Relaxed point defects in C2B5N5 (Cc)

Each is one defect in a periodic cell, named by the atoms that it adds and removes. Nearby atoms may have rearranged, and its site needn't be the most stable one. Unless it was free, the lattice is the bulk crystal's, which may come from another functional.

One C vacancy (B90C35N90, charge +2), loosely relaxed in r2SCAN+rVV10:
215
Lattice="3.712 0 7.915 -8.8695 0 3.9639 1.856 -22.4546 3.9575" pbc="T T T"
C -0.555 -3.02 1.34
C -0.552 -0.579 1.326
C -0.841 -1.813 1.984
B -0.861 -6.82 2.085
B -0.859 -4.317 2.065
C -1.422 -1.812 3.304
N -1.447 -11.812 3.39
N -1.443 -9.304 3.397
N -1.438 -6.79 3.403
N -4.996 -4.384 3.388
N -1.438 -4.263 3.397
N -4.973 -1.879 3.4
B 1.885 -15.627 4.04
B -1.732 -13.062 4.047
B 1.863 -13.14 4.035
B 1.854 -10.644 4.034
B 1.851 -8.144 4.034
B -5.291 -5.639 4.04
B 1.861 -5.639 4.038
C -1.705 -3.04 3.993
C -1.714 -0.58 3.956
B -1.729 -10.559 4.054
B -1.724 -8.055 4.061
B -1.725 -5.549 4.07
B -5.264 -3.131 4.054
B 1.889 -3.132 4.052
B -5.253 -0.629 4.061
B 1.899 -0.63 4.059
C 1.311 -20.599 5.286
C -2.276 -3.019 5.29
C -2.272 -0.577 5.271
N 1.326 -18.177 5.364
N -2.273 -18.076 5.373
N 1.295 -15.671 5.361
N -2.301 -15.571 5.365
N 1.285 -13.161 5.357
N -2.308 -13.067 5.367
N 1.279 -10.652 5.355
N -5.873 -10.646 5.357
N -2.305 -10.563 5.373
N -5.877 -8.141 5.356
N -2.3 -8.06 5.38
N 1.276 -8.144 5.354
N -5.871 -5.636 5.36
N -2.299 -5.564 5.383
N 1.283 -5.637 5.358
N -5.841 -3.132 5.375
N 1.315 -3.133 5.374
N -5.826 -0.628 5.383
N 1.327 -0.628 5.38
C 1.038 -19.381 5.824
C 1.039 -21.83 5.944
C -2.558 -1.814 5.934
B -2.537 -21.833 6.04
B -2.546 -19.331 6.036
B 1.012 -16.897 6.01
B -2.577 -16.821 6.024
B -6.143 -14.394 6.016
B 1.005 -14.402 6.017
B -2.591 -14.315 6.025
B -6.153 -11.895 6.016
B 0.998 -11.901 6.014
B -2.591 -11.814 6.03
B -6.159 -9.393 6.017
B 0.993 -9.398 6.013
B -2.587 -9.315 6.037
B -6.158 -6.891 6.018
B 0.995 -6.893 6.015
B -2.582 -6.821 6.042
B -6.14 -4.385 6.027
B 1.012 -4.386 6.024
B -2.579 -4.32 6.017
B -6.116 -1.881 6.04
B 1.037 -1.881 6.037
C -6.69 -19.417 7.24
C 0.451 -21.765 7.261
N 0.431 -16.978 7.321
N -3.153 -16.823 7.345
N -6.715 -14.395 7.341
N 0.426 -14.433 7.333
N -3.168 -14.318 7.344
N -6.729 -11.897 7.338
N 0.421 -11.914 7.332
N -6.734 -9.394 7.337
N 0.417 -9.402 7.332
N -6.734 -6.89 7.339
N 0.418 -6.893 7.335
N -6.714 -4.385 7.348
N 0.437 -4.386 7.345
N -3.158 -4.277 7.35
C -3.133 -1.839 7.262
N -3.11 -21.83 7.362
N -3.11 -19.326 7.362
N -6.687 -16.877 7.353
N -3.167 -11.812 7.35
N -3.163 -9.304 7.356
N -3.159 -6.792 7.361
N -6.692 -1.88 7.36
N 0.461 -1.88 7.357
C -6.997 -20.618 7.884
C 0.153 -20.578 7.933
C -3.426 -3.059 7.95
C -3.419 -0.619 7.912
B -3.397 -20.582 8.02
B 3.744 -20.583 8.012
B 0.133 -18.163 8.01
B -6.942 -18.125 7.96
B -3.424 -18.076 8.008
B 3.712 -18.076 7.997
B 0.139 -15.671 7.996
B -3.448 -15.567 8.002
B 3.697 -15.567 7.995
B 0.138 -13.16 7.994
B -3.452 -13.063 8.006
B 3.7 -13.062 8.002
B 0.135 -10.655 7.992
B -3.448 -10.56 8.013
B 3.704 -10.559 8.01
B -3.444 -8.056 8.019
B 0.133 -8.149 7.992
B 3.71 -8.055 8.017
B -3.446 -5.553 8.029
B 0.142 -5.642 7.997
B 3.707 -5.552 8.031
B 0.169 -3.133 8.011
C 3.728 -3.056 7.952
B 0.18 -0.63 8.019
C -0.402 -20.575 9.232
C -3.995 -3.026 9.248
C -4 -0.591 9.228
N -3.976 -20.579 9.339
N 3.172 -20.58 9.334
N -0.435 -18.2 9.296
N -4.008 -18.075 9.326
N 3.126 -18.076 9.314
N -0.436 -15.677 9.304
N -4.027 -15.57 9.321
N 3.118 -15.571 9.314
N -0.438 -13.162 9.31
N -4.028 -13.065 9.326
N 3.123 -13.066 9.322
N -0.442 -10.651 9.31
N -4.023 -10.561 9.333
N 3.128 -10.562 9.329
N -4.018 -8.059 9.339
N -0.445 -8.144 9.311
N 3.134 -8.059 9.337
N -4.016 -5.565 9.345
N -0.437 -5.638 9.316
N 3.134 -5.562 9.343
N -0.406 -3.133 9.332
N -0.392 -0.628 9.34
C -0.68 -21.825 9.896
C -0.722 -19.398 9.941
C -4.283 -1.815 9.889
B -4.255 -21.833 10
B 2.898 -21.833 9.997
B -4.274 -19.33 9.991
B 2.877 -19.331 9.989
B -0.725 -16.904 9.97
B -4.303 -16.821 9.98
B 2.844 -16.821 9.975
B -0.721 -14.402 9.969
B -4.311 -14.314 9.983
B 2.838 -14.315 9.978
B -0.724 -11.899 9.97
B -4.309 -11.812 9.99
B 2.841 -11.813 9.986
B -0.728 -9.396 9.97
B -4.304 -9.313 9.998
B 2.846 -9.314 9.993
B -0.726 -6.893 9.972
B -4.3 -6.821 10.005
B -0.708 -4.386 9.981
B -4.294 -4.32 9.978
B -0.684 -1.881 9.995
C -1.265 -21.842 11.213
C -1.274 -19.416 11.211
C -4.857 -1.834 11.224
N -4.835 -21.831 11.319
N 2.324 -21.83 11.319
N -4.86 -19.327 11.308
N 2.309 -19.327 11.312
N -1.293 -16.888 11.283
N -4.892 -16.823 11.296
N 2.273 -16.823 11.299
N -1.295 -14.4 11.287
N -4.891 -14.318 11.302
N 2.263 -14.318 11.299
N -1.3 -11.896 11.289
N -4.885 -11.812 11.31
N -1.305 -9.394 11.29
N -4.88 -9.304 11.318
N -1.303 -6.889 11.292
N -4.874 -6.79 11.325
N -4.873 -4.27 11.318
C -1.556 -20.634 11.866
B -1.574 -18.122 11.935
B -1.577 -15.633 11.949
B -1.58 -13.14 11.948
C -5.145 -0.615 11.87
B 2.031 -20.581 11.975
B 2.005 -18.076 11.962
B 1.983 -15.567 11.957
B -1.586 -10.643 11.951
B -1.589 -8.143 11.951
C -2.135 -20.604 13.185
N 1.455 -20.579 13.294
N -2.143 -18.161 13.263
N -2.149 -15.658 13.271
N -2.154 -13.151 13.269
C -2.43 -21.826 13.847
C -2.415 -19.389 13.858
B -2.422 -16.895 13.937
C -3.017 -21.844 15.163

One C vacancy (B90C35N90, charge -2), loosely relaxed in r2SCAN+rVV10:
215
Lattice="3.712 0 7.915 -8.8695 0 3.9639 1.856 -22.4546 3.9575" pbc="T T T"
C -0.586 -2.984 1.35
C -0.616 -0.527 1.365
C -0.883 -1.759 2.004
B -0.861 -6.79 2.083
B -0.877 -4.274 2.071
C -1.459 -1.768 3.332
N -1.445 -11.805 3.388
N -1.438 -9.293 3.398
N -1.436 -6.774 3.404
N -4.96 -4.393 3.391
N -1.454 -4.245 3.398
N -4.95 -1.886 3.406
C 1.832 -20.577 3.981
B 1.855 -15.618 4.011
B -1.727 -13.066 4.045
B 1.853 -13.142 4.016
B 1.862 -10.648 4.016
B 1.873 -8.143 4.022
B -5.259 -5.638 4.039
B 1.89 -5.634 4.036
C -1.735 -2.991 4.006
C -1.751 -0.516 3.987
B -1.723 -10.552 4.051
B -1.717 -8.033 4.06
B -1.728 -5.509 4.067
B -5.231 -3.131 4.061
B -5.232 -0.63 4.07
N 1.291 -18.105 5.243
C 1.245 -20.514 5.316
N 1.27 -15.639 5.312
N 1.269 -13.155 5.333
N 1.283 -10.655 5.337
N -5.857 -10.648 5.337
N -5.852 -8.146 5.346
N 1.296 -8.149 5.344
C -2.297 -2.999 5.299
C -2.322 -0.559 5.306
N -2.268 -18.077 5.376
N -2.286 -15.569 5.37
N -2.3 -13.061 5.367
N -2.297 -10.553 5.373
N -2.292 -8.048 5.382
N -5.838 -5.642 5.36
N 1.312 -5.644 5.356
N -2.3 -5.549 5.385
N -5.806 -3.137 5.382
N 1.339 -3.138 5.378
N -5.81 -0.632 5.39
N 1.331 -0.632 5.381
C 0.978 -19.256 5.938
B -2.518 -21.833 6.049
C 0.949 -21.733 5.982
B -2.522 -19.335 6.05
B 0.976 -16.902 5.967
B -2.543 -16.833 6.039
B -6.141 -14.394 5.998
B 0.977 -14.424 5.992
B -2.573 -14.324 6.028
B -6.143 -11.901 5.995
B 0.991 -11.916 5.993
B -2.581 -11.812 6.028
B -6.139 -9.398 6.001
B 1.007 -9.405 5.997
B -2.577 -9.301 6.036
B -6.13 -6.889 6.011
B 1.02 -6.893 6.008
B -2.578 -6.794 6.043
B -6.107 -4.38 6.03
B 1.041 -4.382 6.026
B -2.591 -4.287 6.026
B -6.093 -1.879 6.047
B 1.051 -1.879 6.04
C -2.593 -1.786 5.952
N 0.412 -17.1 7.236
C 0.378 -21.695 7.304
C -6.722 -19.395 7.256
B 0.381 -19.025 7.338
N -6.719 -16.84 7.308
N 0.4 -14.494 7.306
N -6.723 -14.372 7.313
N -3.15 -14.315 7.349
N -6.725 -11.892 7.316
N 0.415 -11.941 7.311
N -3.157 -11.806 7.35
N -6.717 -9.396 7.323
N 0.43 -9.417 7.317
N -6.706 -6.893 7.333
N 0.443 -6.905 7.329
N 0.467 -4.394 7.347
C -3.175 -1.825 7.288
N -3.095 -21.836 7.37
N -3.103 -19.33 7.369
N -3.124 -16.823 7.358
N -3.152 -9.297 7.358
N -3.154 -6.783 7.365
N -6.681 -4.389 7.352
N -3.172 -4.268 7.356
N -6.672 -1.883 7.366
N 0.475 -1.885 7.359
B -7.005 -18.094 7.93
B 0.126 -15.853 7.937
B -3.375 -20.583 8.032
B 3.752 -20.581 8.02
C 0.083 -20.437 7.992
B -3.378 -18.084 8.029
B 3.727 -18.081 8.01
B -3.417 -15.579 8.012
B 3.703 -15.575 7.999
B 0.131 -13.23 7.959
B -3.437 -13.068 8.006
B 3.7 -13.066 7.999
B 0.142 -10.683 7.969
B -3.438 -10.555 8.012
B 3.707 -10.554 8.007
B 0.153 -8.16 7.98
B -3.435 -8.04 8.02
B 3.712 -8.039 8.016
B 0.171 -5.642 7.994
B -3.449 -5.524 8.029
B 3.698 -5.52 8.027
B -6.953 -3.127 8.022
B 0.197 -3.131 8.016
C -3.456 -3.028 7.971
C 3.686 -3.019 7.972
B -6.961 -0.627 8.026
C -3.471 -0.603 7.955
B 0.191 -0.629 8.023
C 3.671 -0.576 7.958
C -0.484 -20.58 9.301
N 3.179 -20.581 9.339
N -3.969 -18.074 9.345
N 3.16 -18.074 9.332
N -0.444 -15.736 9.277
N -4.002 -15.568 9.331
N 3.126 -15.568 9.318
N -0.44 -13.194 9.281
N -4.017 -13.061 9.326
N 3.122 -13.059 9.319
N -0.432 -10.673 9.29
N -4.016 -10.555 9.333
N 3.13 -10.552 9.327
N -0.424 -8.161 9.3
N -4.011 -8.051 9.342
N 3.136 -8.047 9.338
N -0.408 -5.65 9.314
N -4.022 -5.556 9.347
N 3.126 -5.543 9.345
N -0.377 -3.142 9.337
C -4.023 -3.013 9.268
C -4.047 -0.585 9.276
N -0.382 -0.634 9.344
N -3.959 -20.581 9.35
N -0.49 -18.237 9.362
C -0.762 -21.796 9.936
B -0.711 -14.473 9.922
B -0.714 -11.937 9.94
C -4.322 -1.798 9.929
B -4.24 -21.831 10.009
B 2.896 -21.831 9.998
C -0.771 -19.365 9.992
B -4.245 -19.332 10.009
B 2.876 -19.333 9.992
B -0.737 -16.991 9.971
B -4.274 -16.83 9.995
B 2.846 -16.831 9.978
B -4.298 -14.322 9.985
B 2.837 -14.322 9.975
B -4.302 -11.813 9.987
B 2.842 -11.81 9.981
B -0.709 -9.416 9.954
B -4.297 -9.303 9.996
B 2.85 -9.299 9.992
B -0.699 -6.9 9.964
B -4.299 -6.798 10.005
B -0.676 -4.386 9.983
B -4.317 -4.294 9.992
B -0.661 -1.881 10.001
N -4.821 -21.833 11.327
C -1.335 -21.84 11.255
N 2.323 -21.835 11.319
C -1.33 -19.421 11.287
N -4.83 -19.326 11.325
N 2.307 -19.329 11.314
N -1.307 -16.892 11.311
N -4.864 -16.819 11.31
N 2.28 -16.821 11.303
N -1.282 -14.408 11.258
N -4.882 -14.313 11.303
N 2.266 -14.313 11.298
N -1.286 -11.909 11.264
N -4.881 -11.806 11.308
N -1.284 -9.404 11.276
N -4.875 -9.296 11.317
N -1.274 -6.899 11.286
N -4.877 -6.783 11.326
N -4.898 -4.265 11.321
C -4.905 -1.81 11.263
C -1.612 -20.628 11.915
B -1.57 -15.646 11.937
B -1.566 -13.164 11.92
B -1.568 -10.659 11.929
B -1.564 -8.148 11.939
B 2.034 -20.583 11.98
B -1.6 -18.127 11.97
B 2.01 -18.083 11.968
B 1.992 -15.577 11.96
C -2.182 -20.6 13.234
N -2.144 -13.146 13.245
N 1.46 -20.584 13.299
N -2.173 -18.149 13.29
N -2.143 -15.638 13.257
C -2.48 -21.808 13.899
C -2.451 -19.381 13.889
B -2.437 -16.88 13.929
C -3.053 -21.812 15.213

One C vacancy (B90C35N90, charge +1, atomic moments summing to 0.7 μB), loosely relaxed in r2SCAN+rVV10:
215
Lattice="3.712 0 7.915 -8.8695 0 3.9639 1.856 -22.4546 3.9575" pbc="T T T"
C -0.554 -2.989 1.352
C -0.568 -0.535 1.351
C -0.84 -1.773 2
B -0.864 -6.794 2.088
B -0.857 -4.283 2.072
C -1.418 -1.755 3.323
N -1.447 -11.802 3.393
N -1.445 -9.288 3.4
N -1.44 -6.766 3.407
N -4.987 -4.394 3.388
N -1.438 -4.23 3.401
N -4.966 -1.886 3.401
B 1.87 -15.642 4.032
B 1.862 -13.157 4.033
B -1.731 -13.057 4.049
B 1.856 -10.659 4.029
B 1.854 -8.155 4.03
B -5.284 -5.647 4.038
B 1.867 -5.647 4.037
C -1.705 -2.994 3.995
C -1.703 -0.502 3.975
B -1.73 -10.547 4.055
B -1.726 -8.034 4.062
B -1.726 -5.516 4.073
B -5.255 -3.137 4.055
B 1.899 -3.137 4.054
B -5.249 -0.633 4.062
C 1.31 -20.573 5.226
N 1.312 -18.152 5.259
N -5.872 -10.658 5.349
C -2.273 -2.995 5.294
C -2.28 -0.555 5.285
N -2.282 -18.075 5.37
N 1.291 -15.697 5.361
N -2.301 -15.567 5.366
N 1.286 -13.183 5.356
N -2.307 -13.059 5.369
N 1.28 -10.671 5.351
N -2.307 -10.551 5.375
N -5.874 -8.153 5.352
N 1.278 -8.16 5.351
N -2.303 -8.045 5.381
N 1.289 -5.65 5.357
N -5.864 -5.646 5.359
N -2.3 -5.546 5.386
N -5.831 -3.139 5.376
N 1.325 -3.141 5.376
N -5.822 -0.633 5.384
N 1.336 -0.633 5.384
C 1.073 -19.347 5.765
C -2.563 -1.797 5.941
B -2.535 -21.835 6.041
C 1.006 -21.756 5.951
B -2.553 -19.332 6.034
B 1.006 -16.946 6.012
B -2.579 -16.822 6.025
B -6.144 -14.404 6.008
B 1.007 -14.439 6.015
B -2.59 -14.312 6.026
B -6.152 -11.908 6.009
B 0.999 -11.927 6.011
B -2.591 -11.805 6.031
B -6.157 -9.406 6.011
B 0.995 -9.416 6.009
B -2.59 -9.301 6.038
B -6.154 -6.9 6.014
B 0.999 -6.906 6.012
B -2.585 -6.802 6.043
B -6.132 -4.391 6.027
B 1.021 -4.394 6.023
B -2.579 -4.295 6.02
B -6.109 -1.885 6.041
B 1.047 -1.885 6.039
C -6.692 -19.412 7.213
C 0.431 -21.656 7.293
N 0.436 -17.107 7.33
N -6.705 -16.864 7.308
N -3.158 -16.82 7.345
N 0.431 -14.495 7.33
N -6.719 -14.403 7.334
N -3.168 -14.312 7.346
N -6.728 -11.91 7.333
N 0.423 -11.947 7.328
N -6.733 -9.407 7.333
N 0.418 -9.423 7.329
N -6.729 -6.9 7.336
N 0.422 -6.907 7.332
N -6.704 -4.394 7.349
N 0.446 -4.396 7.345
C -3.145 -1.825 7.269
N -3.112 -21.834 7.36
N -3.12 -19.326 7.358
N -3.168 -11.803 7.352
N -3.167 -9.294 7.358
N -3.162 -6.781 7.363
N -3.161 -4.267 7.352
N -6.684 -1.886 7.362
N 0.469 -1.886 7.359
C -6.979 -20.616 7.864
B -6.973 -18.114 7.899
C -3.431 -3.044 7.95
C -3.438 -0.615 7.927
C 3.717 -0.589 7.931
B -3.4 -20.583 8.019
B 3.749 -20.584 8.015
C 0.133 -20.413 7.996
B 0.14 -18.41 8.013
B -3.427 -18.076 8.008
B 3.718 -18.077 8.002
B 0.153 -15.775 7.981
B -3.448 -15.566 8.003
B 3.701 -15.566 7.998
B 0.145 -13.213 7.981
B -3.452 -13.058 8.008
B 3.7 -13.057 8.004
B 0.137 -10.683 7.984
B -3.451 -10.551 8.015
B 3.702 -10.549 8.012
B 0.135 -8.165 7.987
B -3.447 -8.043 8.021
B 3.706 -8.039 8.02
B 0.149 -5.651 7.995
B -3.449 -5.538 8.032
B 3.705 -5.529 8.034
B 0.179 -3.139 8.013
C 3.723 -3.026 7.962
B -6.964 -0.633 8.024
B 0.185 -0.633 8.02
C -4.009 -0.594 9.24
N -3.977 -20.581 9.338
C -0.435 -20.58 9.278
N 3.182 -20.581 9.338
N -0.438 -18.226 9.322
N -4.008 -18.074 9.327
N 3.142 -18.074 9.323
N -0.422 -15.714 9.293
N -4.026 -15.566 9.323
N 3.125 -15.566 9.319
N -0.431 -13.189 9.296
N -4.029 -13.058 9.328
N 3.124 -13.058 9.325
N -0.44 -10.674 9.303
N -4.027 -10.551 9.336
N 3.125 -10.549 9.333
N -0.443 -8.161 9.306
N -4.022 -8.047 9.343
N 3.13 -8.041 9.341
N -0.432 -5.65 9.314
N -4.02 -5.551 9.35
N 3.133 -5.538 9.348
N -0.397 -3.141 9.333
C -3.997 -3.017 9.252
N -0.389 -0.633 9.341
C -0.721 -21.817 9.914
B -0.709 -14.437 9.95
C -4.287 -1.811 9.905
B -4.253 -21.835 10
B 2.904 -21.835 9.999
C -0.737 -19.402 9.985
B -4.273 -19.331 9.992
B 2.885 -19.332 9.992
B -0.714 -16.938 9.967
B -4.302 -16.821 9.982
B 2.85 -16.821 9.979
B -4.311 -14.312 9.984
B 2.841 -14.312 9.981
B -0.72 -11.927 9.959
B -4.31 -11.806 9.992
B 2.841 -11.804 9.988
B -0.726 -9.416 9.963
B -4.307 -9.302 10
B 2.844 -9.297 9.995
B -0.722 -6.905 9.968
B -4.303 -6.804 10.008
B -0.7 -4.393 9.981
B -4.299 -4.3 9.987
B -0.677 -1.886 9.996
C -1.297 -21.845 11.225
C -1.29 -19.416 11.243
C -4.864 -1.811 11.24
N -4.831 -21.834 11.32
N 2.326 -21.834 11.319
N -4.853 -19.327 11.312
N 2.309 -19.327 11.313
N -1.289 -16.896 11.281
N -4.885 -16.82 11.301
N 2.276 -16.82 11.301
N -1.285 -14.409 11.269
N -4.888 -14.312 11.305
N 2.265 -14.312 11.302
N -1.296 -11.912 11.279
N -4.886 -11.803 11.313
N -1.303 -9.408 11.283
N -4.883 -9.292 11.321
N -1.299 -6.901 11.288
N -4.878 -6.776 11.329
N -4.879 -4.251 11.327
C -1.575 -20.638 11.877
B -1.581 -18.122 11.943
B -1.568 -15.641 11.933
B -1.576 -13.158 11.937
B -1.584 -10.659 11.942
B -1.586 -8.154 11.945
B 2.032 -20.583 11.975
B 2.004 -18.077 11.963
B 1.985 -15.566 11.96
C -2.146 -20.605 13.186
N 1.451 -20.581 13.293
N -2.154 -18.156 13.257
N -2.142 -15.653 13.251
N -2.153 -13.159 13.261
C -2.435 -21.825 13.846
C -2.422 -19.388 13.845
B -2.427 -16.888 13.915
C -3.003 -21.841 15.158

One C vacancy (B90C35N90, charge -1, atomic moments summing to 0.5 μB), loosely relaxed in r2SCAN+rVV10:
215
Lattice="3.712 0 7.915 -8.8695 0 3.9639 1.856 -22.4546 3.9575" pbc="T T T"
C -0.572 -2.979 1.359
C -0.599 -0.518 1.367
C -0.867 -1.752 2.011
B -0.863 -6.789 2.093
B -0.868 -4.273 2.079
C -1.444 -1.76 3.335
N -1.444 -11.802 3.395
N -1.442 -9.288 3.404
N -1.439 -6.768 3.412
N -4.966 -4.395 3.387
N -1.447 -4.236 3.407
N -4.955 -1.887 3.402
C 1.842 -20.575 3.967
B 1.867 -15.621 4.012
B 1.864 -13.146 4.023
B 1.863 -10.654 4.019
B 1.867 -8.15 4.021
B -5.265 -5.644 4.035
B 1.885 -5.642 4.033
C -1.724 -2.99 4.012
C -1.735 -0.509 3.988
B -1.726 -13.062 4.051
B -1.725 -10.549 4.057
B -1.722 -8.031 4.066
B -1.727 -5.508 4.077
B -5.237 -3.135 4.057
B -5.242 -0.632 4.064
N 1.308 -18.111 5.225
C 1.259 -20.504 5.303
N 1.293 -15.655 5.323
N 1.285 -13.169 5.343
N -5.859 -10.653 5.336
N 1.286 -10.665 5.34
N -5.858 -8.151 5.343
N 1.291 -8.157 5.343
C -2.287 -2.993 5.306
C -2.308 -0.551 5.304
N -2.289 -18.076 5.369
N -2.294 -15.568 5.371
N -2.3 -13.059 5.373
N -2.301 -10.55 5.379
N -2.298 -8.043 5.387
N -5.843 -5.645 5.356
N 1.306 -5.649 5.354
N -2.3 -5.544 5.393
N -5.812 -3.14 5.378
N 1.337 -3.141 5.375
N -5.815 -0.633 5.386
N 1.331 -0.634 5.38
C 0.998 -19.251 5.912
B -2.537 -21.835 6.04
C 0.966 -21.727 5.984
B -2.558 -19.333 6.035
B 1.006 -16.915 5.963
B -2.566 -16.828 6.034
B -6.14 -14.392 5.999
B 0.999 -14.435 6.003
B -2.578 -14.319 6.032
B -6.141 -11.904 5.997
B 1.001 -11.926 5.999
B -2.583 -11.809 6.035
B -6.143 -9.403 6
B 1.004 -9.414 5.999
B -2.583 -9.299 6.041
B -6.136 -6.896 6.008
B 1.014 -6.902 6.005
B -6.112 -4.387 6.026
B 1.037 -4.389 6.022
B -2.585 -4.286 6.032
B -6.097 -1.882 6.043
B 1.05 -1.883 6.037
C -2.582 -1.783 5.957
B -2.581 -6.794 6.05
C -6.72 -19.394 7.24
N 0.447 -17.161 7.243
C 0.394 -21.683 7.309
B 0.403 -18.925 7.335
N -6.715 -16.841 7.298
N 0.422 -14.526 7.316
N -6.715 -14.377 7.317
N 0.424 -11.959 7.316
N -6.72 -11.898 7.32
N -6.721 -9.401 7.322
N 0.427 -9.428 7.319
N -6.713 -6.898 7.33
N 0.437 -6.91 7.326
N -6.685 -4.393 7.349
N 0.463 -4.398 7.344
C -3.162 -1.82 7.288
N -3.111 -21.836 7.361
N -3.125 -19.329 7.358
N -3.142 -16.821 7.353
N -3.155 -14.313 7.352
N -3.16 -11.804 7.356
N -3.159 -9.293 7.363
N -3.158 -6.778 7.371
N -3.166 -4.263 7.364
N -6.672 -1.886 7.363
N 0.473 -1.888 7.356
B -6.995 -18.093 7.907
C -3.459 -0.598 7.948
B -3.396 -20.582 8.022
B 3.75 -20.582 8.017
C 0.096 -20.425 7.998
B -3.4 -18.08 8.022
B 3.727 -18.078 8.011
B 0.144 -15.879 7.951
B -3.428 -15.573 8.013
B 3.708 -15.571 8.004
B 0.144 -13.248 7.964
B -3.44 -13.063 8.012
B 3.704 -13.061 8.007
B 0.144 -10.696 7.971
B -3.443 -10.552 8.018
B 3.706 -10.549 8.014
B 0.149 -8.169 7.978
B -3.441 -8.038 8.026
B 3.709 -8.035 8.023
B 0.166 -5.65 7.991
B -3.448 -5.525 8.039
B 3.701 -5.518 8.038
B -6.956 -3.133 8.018
B 0.192 -3.137 8.012
C -3.446 -3.03 7.975
C 3.702 -3.017 7.981
B -6.961 -0.63 8.024
B 0.184 -0.632 8.017
C 3.688 -0.572 7.956
N -3.968 -20.581 9.345
C -0.473 -20.568 9.288
N 3.172 -20.582 9.336
N -3.983 -18.074 9.341
N 3.154 -18.074 9.331
N -0.438 -15.745 9.277
N -4.006 -15.566 9.334
N 3.129 -15.567 9.324
N -0.43 -13.205 9.282
N -4.018 -13.059 9.333
N 3.126 -13.058 9.327
N -0.431 -10.681 9.29
N -4.02 -10.551 9.339
N 3.128 -10.548 9.335
N -0.428 -8.165 9.298
N -4.017 -8.046 9.348
N 3.132 -8.04 9.344
N -0.413 -5.653 9.311
N -0.382 -3.144 9.333
C -4.01 -3.009 9.272
C -4.034 -0.58 9.271
N -0.39 -0.635 9.339
N -0.514 -18.227 9.355
N -4.02 -5.549 9.357
N 3.129 -5.537 9.354
C -0.751 -21.797 9.931
B -0.707 -14.475 9.924
B -0.71 -11.943 9.94
C -4.308 -1.792 9.928
B -4.245 -21.833 10.004
B 2.893 -21.833 9.995
C -0.779 -19.351 9.983
B -4.255 -19.331 10.004
B 2.871 -19.331 9.99
B -0.752 -16.985 9.974
B -4.279 -16.826 9.996
B 2.846 -16.827 9.981
B -4.297 -14.318 9.991
B 2.842 -14.318 9.983
B -4.303 -11.809 9.995
B 2.844 -11.807 9.989
B -0.712 -9.422 9.95
B -4.302 -9.3 10.002
B 2.847 -9.296 9.998
B -0.705 -6.906 9.961
B -4.301 -6.797 10.013
B -0.682 -4.392 9.98
B -4.307 -4.291 10
B -0.668 -1.885 9.996
C -1.325 -21.835 11.245
N -4.824 -21.834 11.324
N 2.315 -21.836 11.314
C -1.333 -19.414 11.277
N -4.839 -19.326 11.322
N 2.293 -19.329 11.308
N -1.317 -16.889 11.306
N -4.865 -16.819 11.313
N 2.275 -16.821 11.304
N -1.283 -14.413 11.256
N -4.878 -14.311 11.311
N 2.269 -14.312 11.305
N -1.285 -11.914 11.263
N -4.881 -11.802 11.315
N -1.288 -9.409 11.272
N -4.878 -9.291 11.323
N -1.281 -6.903 11.283
N -4.878 -6.775 11.334
N -4.888 -4.255 11.333
C -4.887 -1.803 11.263
C -1.607 -20.621 11.905
B -1.576 -15.642 11.936
B -1.565 -13.165 11.919
B -1.57 -10.663 11.927
B -1.569 -8.155 11.936
B 2.017 -20.583 11.971
B -1.61 -18.121 11.961
B 1.993 -18.081 11.961
B 1.988 -15.573 11.963
C -2.177 -20.597 13.221
N -2.142 -13.148 13.245
N 1.44 -20.583 13.29
N -2.18 -18.148 13.279
N -2.146 -15.636 13.254
C -2.47 -21.807 13.891
C -2.45 -19.378 13.873
B -2.44 -16.876 13.918
C -3.041 -21.809 15.206
